Relaxed structures: Fm-3m NaCl(110) on Pm-3m Ca3BiN(110)

3 cells of NaCl(110) on 2 of Ca3BiN(110), with [1-1-2] along [1-10]; the film is strained by +1.4% and +1.4% in the plane and −1.0% along its normal. The learned potential PET-MAD placed the film on the substrate, for up to three pairs of terminations. DFT then relaxed up to 6 Å on each side of the interface, with the rest of the substrate held and the rest of the film rigid, and the same atoms of each slab alone.

The interface (14 Bi, 42 Ca, 30 Cl, 14 N and 30 Na atoms), relaxed in r2SCAN+rVV10:
130
Lattice="0 6.897 0 -9.7538 0 0 0 0 56" pbc="T T F"
Ca -7.319 5.337 6.605
Ca -2.442 5.337 6.605
Ca -4.876 3.282 7.924
Ca 0.001 3.282 7.924
N -7.319 3.603 7.964
N -2.442 3.603 7.964
Bi -4.879 6.813 7.957
Bi -0.002 6.813 7.957
Ca -7.314 1.623 9.487
Ca -2.437 1.623 9.487
Ca -7.314 5.089 9.796
Ca -2.437 5.089 9.796
N -7.317 0.005 11.396
Ca -4.876 0.014 11.378
N -2.44 0.005 11.396
Ca 0.001 0.014 11.378
Bi -4.88 3.398 11.393
Bi -0.003 3.398 11.393
Ca -7.315 1.724 13.086
Ca -2.438 1.724 13.086
Ca -7.315 5.173 13.086
Ca -2.438 5.173 13.086
Bi -4.877 0 14.81
Bi 0 0 14.81
N -7.315 3.449 14.81
Ca -4.877 3.449 14.81
N -2.438 3.449 14.81
Ca 0 3.449 14.81
Ca -7.315 1.724 16.535
Ca -2.438 1.724 16.535
Ca -7.315 5.173 16.535
Ca -2.438 5.173 16.535
N -7.315 0 18.259
Ca -4.877 0 18.259
N -2.438 0 18.259
Ca 0 0 18.259
Bi -4.877 3.449 18.259
Bi 0 3.449 18.259
Ca -7.315 1.724 19.983
Ca -2.438 1.724 19.983
Ca -7.315 5.173 19.983
Ca -2.438 5.173 19.983
Bi -4.877 0 21.707
Bi 0 0 21.707
N -7.315 3.449 21.707
Ca -4.877 3.449 21.707
N -2.438 3.449 21.707
Ca 0 3.449 21.707
Ca -7.315 1.724 23.431
Ca -2.438 1.724 23.431
Ca -7.315 5.173 23.431
Ca -2.438 5.173 23.431
N -7.298 0.006 25.132
Ca -4.875 0.009 25.128
Bi -0.009 3.447 25.123
Ca -9.75 0.011 25.159
N -2.453 0.007 25.172
Bi -4.866 3.417 25.165
Ca -2.502 5.137 26.807
Ca -7.246 5.157 26.807
Ca -7.268 1.683 26.906
Ca -2.468 1.659 26.969
Ca -9.726 3.422 28.41
Bi -9.693 0.046 28.508
N -7.34 3.52 28.52
N -2.422 3.581 28.632
Ca -4.863 3.36 28.71
Bi -4.904 6.805 28.721
Ca -7.434 5.059 30.121
Ca -2.154 5.342 30.065
Na -7.503 1.692 30.214
Na -2.01 1.976 30.385
Cl -9.715 4.005 31.333
Cl -5.889 3.2 31.691
Cl -2.783 0.266 32.149
Na -4.601 5.361 32.324
Cl -6.493 6.265 33.72
Na -4.582 1.676 33.786
Na -7.948 3.758 33.809
Cl -2.955 3.941 33.834
Cl -9.461 1.53 33.901
Na -1.23 6.209 34.026
Na -1.355 2.7 35.717
Cl -6.216 2.759 35.748
Cl -3.044 0.431 35.814
Na -7.88 0.461 35.778
Cl -9.458 4.985 35.819
Na -4.638 5.044 35.793
Cl -9.497 1.579 37.75
Na -4.62 1.579 37.75
Na -7.872 3.878 37.75
Cl -2.995 3.878 37.75
Cl -6.246 6.177 37.75
Na -1.369 6.177 37.75
Na -7.872 0.429 39.693
Cl -2.995 0.429 39.693
Cl -6.246 2.728 39.693
Na -1.369 2.728 39.693
Cl -9.497 5.027 39.693
Na -4.62 5.027 39.693
Cl -9.497 1.579 41.636
Na -4.62 1.579 41.636
Na -7.872 3.878 41.636
Cl -2.995 3.878 41.636
Cl -6.246 6.177 41.636
Na -1.369 6.177 41.636
Na -7.872 0.429 43.58
Cl -2.995 0.429 43.58
Cl -6.246 2.728 43.58
Na -1.369 2.728 43.58
Cl -9.497 5.027 43.58
Na -4.62 5.027 43.58
Cl -9.497 1.58 45.537
Na -4.624 1.58 45.491
Na -7.875 3.879 45.491
Cl -2.994 3.879 45.537
Cl -6.245 6.178 45.537
Na -1.373 6.178 45.491
Na -7.868 0.433 47.541
Cl -2.996 0.432 47.451
Cl -6.247 2.731 47.451
Na -1.365 2.732 47.541
Cl -9.498 5.03 47.451
Na -4.617 5.031 47.541
Na -4.622 1.583 49.233
Na -7.874 3.882 49.233
Na -1.371 6.181 49.233
Cl -9.496 1.579 49.425
Cl -2.994 3.878 49.425
Cl -6.245 6.177 49.425

The strained slab of Fm-3m NaCl(110) alone (30 Cl and 30 Na atoms), relaxed in r2SCAN+rVV10:
60
Lattice="0 6.897 0 -9.7538 0 0 0 0 30.72" pbc="T T F"
Cl -2.914 0.441 6.596
Cl -6.158 2.742 6.6
Cl -9.408 5.043 6.595
Na -7.79 0.448 6.789
Na -1.293 2.74 6.788
Na -4.543 5.038 6.792
Na -4.532 1.588 8.485
Na -7.787 3.894 8.482
Na -1.285 6.193 8.473
Cl -9.416 1.599 8.575
Cl -2.911 3.893 8.576
Cl -6.164 6.192 8.578
Na -7.789 0.445 10.539
Cl -2.912 0.448 10.491
Cl -6.164 2.745 10.496
Na -1.284 2.746 10.537
Cl -9.412 5.044 10.498
Na -4.541 5.041 10.542
Cl -9.412 1.596 12.45
Na -4.535 1.596 12.45
Na -7.786 3.896 12.45
Cl -2.909 3.896 12.45
Cl -6.161 6.194 12.45
Na -1.284 6.194 12.45
Na -7.786 0.447 14.393
Cl -2.909 0.447 14.393
Cl -6.161 2.746 14.393
Na -1.284 2.746 14.393
Cl -9.412 5.045 14.393
Na -4.535 5.045 14.393
Cl -9.412 1.596 16.337
Na -4.535 1.596 16.337
Na -7.786 3.896 16.337
Cl -2.909 3.896 16.337
Cl -6.161 6.194 16.337
Na -1.284 6.194 16.337
Na -7.786 0.447 18.28
Cl -2.909 0.447 18.28
Cl -6.161 2.746 18.28
Na -1.284 2.746 18.28
Cl -9.412 5.045 18.28
Na -4.535 5.045 18.28
Cl -9.411 1.597 20.237
Na -4.539 1.597 20.192
Na -7.79 3.896 20.192
Cl -2.909 3.896 20.237
Cl -6.16 6.195 20.237
Na -1.288 6.195 20.192
Cl -2.91 0.45 22.151
Na -7.782 0.451 22.241
Cl -6.162 2.749 22.151
Na -1.28 2.75 22.241
Cl -9.413 5.048 22.151
Na -4.531 5.049 22.241
Na -4.537 1.601 23.933
Na -7.788 3.9 23.933
Na -1.286 6.199 23.933
Cl -9.411 1.597 24.125
Cl -2.909 3.896 24.125
Cl -6.16 6.195 24.125
